Relaxed surfaces of AlZnSbSe (R3m)

Miller indices refer to the conventional cell with roughly a = 4.1 Å, c = 20.4 Å. A slab's termination, or an adsorbate's site, needn't be the most stable one. Unless it was free, the lattice is the bulk crystal's, which may come from another functional.

A (11-20) slab (7 Al, 7 Sb, 7 Se and 7 Zn atoms), relaxed in r2SCAN+rVV10:
28
Lattice="7.1889 0 0 -2.461 6.8571 0 0 0 26.8986" pbc="T T F"
Sb 4.784 4.133 6.693
Se 2.261 0.842 7.299
Al -2.254 6.558 7.601
Zn 2.595 3.266 7.796
Al 5.862 3.522 9.048
Sb 5.785 0.896 9.227
Zn 0.906 6.829 9.326
Se 0.983 4.297 9.366
Al 7.1 0.043 11.344
Sb 4.629 4.281 11.277
Se 2.202 0.866 11.402
Zn 2.174 3.418 11.419
Sb 5.804 0.865 13.449
Al 5.88 3.476 13.449
Se 0.988 4.299 13.449
Zn 0.905 6.848 13.449
Se 2.202 0.866 15.497
Zn 2.174 3.418 15.48
Al 7.1 0.043 15.555
Sb 4.629 4.281 15.622
Se 0.983 4.297 17.532
Zn 0.906 6.829 17.572
Sb 5.785 0.896 17.672
Al 5.862 3.522 17.851
Zn 2.595 3.266 19.103
Al -2.254 6.558 19.297
Se 2.261 0.842 19.6
Sb 4.784 4.133 20.206

A (01-18) slab (7 Al, 7 Sb, 7 Se and 7 Zn atoms), relaxed in r2SCAN+rVV10 with the first 12 atoms held:
28
Lattice="4.2062 0 0 0 11.8381 0 0 0 26.8905" pbc="T T F"
Sb 2.103 4.204 11.35
Se 2.103 10.115 11.338
Zn 0 11.571 11.304
Al 0 5.734 11.422
Sb 0 1.215 13.432
Se 0 7.126 13.421
Zn 2.103 8.582 13.386
Al 2.103 2.745 13.504
Se 2.103 4.137 15.503
Zn 0 5.593 15.468
Sb 2.103 10.064 15.514
Al 0 11.594 15.586
Sb 2.103 10.133 6.883
Se 2.103 3.951 7.122
Zn 0 5.089 7.711
Al 0 11.378 7.721
Zn 2.103 2.733 9.205
Sb 0 7.208 9.232
Al 2.103 8.787 9.22
Se 0 1.275 9.337
Se 0 1.277 17.482
Zn 2.103 2.76 17.656
Sb 0 7.019 17.686
Al 2.103 8.594 17.711
Zn 0 11.221 18.97
Al 0 4.994 19.359
Se 2.103 10.148 19.611
Sb 2.103 3.66 20.107
